Relaxed structures: P21/m TaS3(10-1) on Immm V3B4(001)

2 cells of TaS3(10-1) on 11 of V3B4(001), with [010] along [120]; the film is strained by +1.3% and −2.7% in the plane and +0.6% along its normal. The learned potential PET-MAD placed the film on the substrate, for up to three pairs of terminations. DFT then relaxed up to 6 Å on each side of the interface, with the rest of the substrate held and the rest of the film rigid, and the same atoms of each slab alone.

The interface (88 B, 72 S, 24 Ta and 66 V atoms), relaxed in r2SCAN+rVV10:
250
Lattice="2.9671 6.0437 0 -11.8685 9.0656 0 0 0 43.2" pbc="T T F"
V 0.001 1.509 6.977
V -2.966 4.531 6.977
V 0.001 4.531 6.977
V -8.9 7.553 6.977
V -5.933 7.553 6.977
V -2.966 7.553 6.977
V 0.001 7.553 6.977
V -8.9 10.575 6.977
V -5.933 10.575 6.977
V -2.966 10.575 6.977
V -8.9 13.597 6.977
B -1.482 3.016 7.496
B -7.416 6.038 7.496
B -4.449 6.038 7.496
B -1.482 6.038 7.496
B 1.486 6.038 7.496
B -10.383 9.06 7.496
B -7.416 9.06 7.496
B -4.449 9.06 7.496
B -1.481 9.06 7.496
B -10.383 12.082 7.496
B -7.416 12.082 7.496
B -2.967 3.021 8.463
B 0 3.021 8.463
B -5.934 6.042 8.463
B -2.967 6.042 8.463
B 0 6.042 8.463
B 2.967 6.042 8.463
B -8.901 9.064 8.463
B -5.934 9.064 8.463
B -2.967 9.064 8.463
B -8.901 12.086 8.463
B -5.934 12.086 8.463
V -1.484 1.51 9.362
V -4.451 4.532 9.362
V -1.484 4.532 9.362
V 1.483 4.532 9.362
V -7.418 7.554 9.362
V -4.451 7.554 9.362
V -1.484 7.554 9.362
V -10.385 10.576 9.362
V -7.418 10.576 9.362
V -4.451 10.576 9.362
V -7.418 13.598 9.362
B -2.968 3.02 10.193
B -0.001 3.02 10.193
B -5.935 6.042 10.193
B -2.968 6.042 10.193
B -0.001 6.042 10.193
B 2.967 6.042 10.193
B -8.902 9.064 10.193
B -5.935 9.064 10.193
B -2.968 9.064 10.193
B -8.902 12.086 10.193
B -5.935 12.086 10.193
B -1.484 3.022 11.126
B 1.484 3.022 11.126
B -7.418 6.044 11.126
B -4.451 6.044 11.126
B -1.484 6.044 11.126
B 1.484 6.044 11.126
B -10.385 9.066 11.126
B -7.418 9.066 11.126
B -4.451 9.066 11.126
B -1.484 9.066 11.126
B -7.418 12.087 11.126
V 0 1.511 11.795
V -5.934 4.533 11.795
V -2.967 4.533 11.795
V 0 4.533 11.795
V -8.901 7.555 11.795
V -5.934 7.555 11.795
V -2.967 7.555 11.795
V 0 7.555 11.795
V -8.901 10.576 11.795
V -5.934 10.576 11.795
V -8.901 13.598 11.795
V -1.484 3.022 13.435
V 1.484 3.022 13.435
V -7.418 6.044 13.435
V -4.451 6.044 13.435
V -1.484 6.044 13.435
V 1.484 6.044 13.435
V -10.385 9.066 13.435
V -7.418 9.066 13.435
V -4.451 9.066 13.435
V -1.484 9.066 13.435
V -7.418 12.087 13.435
B 0.001 1.51 14.094
B -5.934 4.533 14.115
B -2.973 4.533 14.109
B -0.001 4.54 14.095
B -8.896 7.554 14.109
B -5.937 7.553 14.109
B -2.969 7.556 14.111
B -0.006 7.562 14.101
B -8.895 10.574 14.103
B -5.935 10.57 14.111
B -8.895 13.597 14.093
B -1.491 1.52 15.026
B -1.487 4.538 15.032
B 1.492 4.535 15.016
B -4.457 7.556 15.044
B -1.485 7.564 15.048
B -10.376 10.572 15.023
B -4.453 10.569 15.047
B -7.413 13.602 15.038
B -4.451 4.535 15.061
B -7.415 7.553 15.055
B -7.416 10.566 15.05
V -0.002 3.025 15.838
V -2.98 3.034 15.94
V -5.931 6.032 15.918
V -2.965 6.056 15.904
V 0.005 6.054 15.894
V -11.862 9.073 15.877
V -8.893 9.058 15.909
V -5.939 9.053 15.923
V -2.973 9.07 15.906
V -8.899 12.086 15.907
V -5.935 12.082 15.901
B 1.526 4.525 16.733
B -10.357 10.581 16.749
B -1.508 1.543 16.754
B -4.45 4.538 16.821
B -1.498 4.549 16.77
B -7.414 7.548 16.817
B -4.479 7.551 16.78
B -1.474 7.564 16.797
B -7.417 10.555 16.805
B -4.46 10.563 16.792
B -7.404 13.608 16.777
B 0.003 1.549 17.511
B 0.019 4.516 17.494
B -2.985 7.576 17.584
B -2.946 4.576 17.71
B -8.888 7.499 17.677
B -5.946 7.5 17.714
B -0.002 7.578 17.715
B -8.894 10.57 17.67
B -5.944 10.582 17.691
B -2.99 10.563 17.696
B -8.877 13.605 17.684
V 1.506 6.033 18.299
V -7.418 12.076 18.339
V 1.449 3.023 18.354
V -1.445 3.078 18.396
V -7.442 6.003 18.355
V -4.423 6.041 18.414
V -1.434 6.081 18.412
V -4.521 9.021 18.388
V -10.31 9.067 18.383
V -1.502 9.096 18.459
V -7.43 9.054 18.554
S 0 1.362 19.495
S 0.155 4.6 19.528
S -3.085 7.761 19.705
S -8.982 8.752 20.321
S -4.684 4.719 20.419
S -7.426 11.566 20.43
S -5.889 8.816 20.545
S -2.333 3.124 20.724
S -7.491 5.756 20.685
S -1.102 6.372 20.932
S -10.077 12.049 21.135
S -11.604 8.889 21.664
Ta 0.982 5.199 21.8
Ta -0.355 2.059 21.895
Ta -1.551 8.607 21.952
Ta -3.022 5.211 22.141
Ta -7.526 7.695 22.065
Ta -6.093 10.638 22.203
S -5.228 6.465 22.996
S -3.796 9.489 22.974
S -0.823 4.244 23.141
S 0.631 7.32 23.137
S -9.548 8.403 23.44
S -8.117 11.458 23.43
S -2.353 6.971 23.738
S -3.821 3.828 23.909
S -6.617 8.975 24.039
S -5.101 12.05 24.006
S 0.727 1.86 24.143
S 2.138 4.867 24.138
Ta -5.91 4.884 24.898
Ta -4.426 7.905 24.898
Ta -8.851 9.908 25.294
Ta -7.368 12.929 25.294
Ta 0.291 3.93 25.418
Ta 1.775 6.952 25.418
S -2.076 3.199 25.901
S -0.592 6.221 25.901
S -4.072 5.876 26.297
S -2.588 8.898 26.297
S -5.995 6.787 26.538
S -10.939 9.005 26.465
S -4.511 9.809 26.538
S -9.455 12.027 26.465
S -8.412 7.851 26.567
S -6.929 10.873 26.567
S -0.671 2.52 27.267
S 0.813 5.542 27.267
S -2.301 5.082 28.92
S -0.818 8.104 28.92
S -6.417 8.813 29.622
S -8.853 9.896 29.646
S -4.933 11.835 29.622
S -7.369 12.917 29.646
S -5.377 4.641 29.72
S -3.893 7.663 29.72
S -10.768 10.787 29.891
S -9.285 13.809 29.891
S -0.894 4.4 30.284
S 0.589 7.422 30.284
Ta -3.262 3.67 30.77
Ta -1.779 6.692 30.77
Ta -5.979 6.764 30.891
Ta -4.495 9.786 30.891
Ta -10.413 8.764 31.295
Ta -8.929 11.786 31.295
S -3.662 5.735 32.086
S -8.193 7.761 32.056
S -2.179 8.757 32.086
S -6.71 10.783 32.056
S -0.631 0.666 32.419
S 0.852 3.688 32.419
S -6.74 5.241 32.767
S -5.256 8.263 32.767
S -2.239 3.219 33.117
S -0.755 6.24 33.117
S -9.557 10.226 33.13
S -8.074 13.248 33.13
Ta -7.338 9.219 33.896
Ta -5.854 12.241 33.896
Ta 0.086 2.172 34.298
Ta 1.57 5.194 34.298
Ta -2.636 5.286 34.435
Ta -1.152 8.308 34.435
S -5.001 4.554 34.932
S -3.518 7.576 34.932
S -6.977 7.188 35.304
S -5.494 10.21 35.304
S -0.511 4.304 35.459
S 0.972 7.325 35.459
S -11.344 9.172 35.548
S -9.861 12.194 35.548
S -8.898 8.09 35.551
S -7.414 11.112 35.551
S -3.591 3.898 36.3
S -2.107 6.92 36.3

The strained slab of P21/m TaS3(10-1) alone (72 S and 24 Ta atoms), relaxed in r2SCAN+rVV10:
96
Lattice="2.9671 6.0437 0 -11.8685 9.0656 0 0 0 30.24" pbc="T T F"
S -0.84 0.726 6.918
S 0.643 3.747 6.918
S -2.424 3.336 7.748
S -4.955 4.505 7.671
S -0.941 6.357 7.748
S -3.471 7.526 7.671
S -5.929 8.613 7.662
S -4.445 11.635 7.662
S -7.839 9.525 7.885
S -6.355 12.547 7.885
S -11.294 9.125 8.282
S -9.81 12.147 8.282
Ta -0.314 2.355 8.782
Ta 1.169 5.376 8.782
Ta -3.027 5.467 8.914
Ta -1.543 8.489 8.914
Ta -7.484 7.491 9.313
Ta -6 10.513 9.313
S -0.71 4.418 10.103
S -5.257 6.478 10.082
S 0.773 7.44 10.103
S -3.773 9.5 10.082
S -9.569 8.444 10.445
S -8.086 11.466 10.445
S -3.786 3.946 10.793
S -2.303 6.968 10.793
S 0.717 1.897 11.128
S 2.201 4.919 11.128
S -6.623 8.945 11.152
S -5.14 11.967 11.152
Ta -5.885 4.915 11.925
Ta -4.402 7.937 11.925
Ta -8.827 9.939 12.321
Ta -7.344 12.961 12.321
Ta -1.168 0.939 12.445
Ta 0.315 3.961 12.445
S -2.052 3.231 12.928
S -0.568 6.252 12.928
S -4.048 5.907 13.324
S -2.564 8.929 13.324
S -10.915 9.037 13.492
S -9.431 12.058 13.492
S -5.971 6.819 13.565
S -8.388 7.883 13.594
S -4.487 9.841 13.565
S -6.904 10.904 13.594
S -0.647 2.551 14.294
S 0.837 5.573 14.294
S -2.277 5.114 15.946
S -0.793 8.136 15.946
S -6.393 8.844 16.649
S -4.909 11.866 16.649
S -5.353 4.672 16.747
S -3.869 7.694 16.747
S -8.829 9.927 16.673
S -7.345 12.949 16.673
S -10.744 10.819 16.917
S -9.261 13.841 16.917
S -0.87 4.432 17.311
S 0.613 7.453 17.311
Ta -3.238 3.702 17.796
Ta -1.754 6.724 17.796
Ta -5.955 6.796 17.918
Ta -4.471 9.817 17.918
Ta -10.389 8.796 18.321
Ta -8.905 11.818 18.321
S -3.638 5.766 19.113
S -8.169 7.793 19.083
S -2.155 8.788 19.113
S -6.685 10.815 19.083
S -0.607 0.697 19.446
S 0.876 3.719 19.446
S -6.716 5.273 19.793
S -5.232 8.295 19.793
S -2.215 3.25 20.144
S -0.731 6.272 20.144
S -9.533 10.258 20.157
S -8.05 13.28 20.157
Ta -7.314 9.25 20.922
Ta -5.83 12.272 20.922
Ta 0.11 2.204 21.325
Ta 1.594 5.225 21.325
Ta -2.612 5.318 21.462
Ta -1.128 8.34 21.462
S -4.977 4.586 21.959
S -3.493 7.608 21.959
S -6.953 7.22 22.331
S -5.47 10.242 22.331
S -0.487 4.335 22.486
S 0.996 7.357 22.486
S -8.873 8.122 22.578
S -11.32 9.203 22.575
S -7.39 11.143 22.578
S -9.837 12.225 22.575
S -3.567 3.93 23.327
S -2.083 6.952 23.327
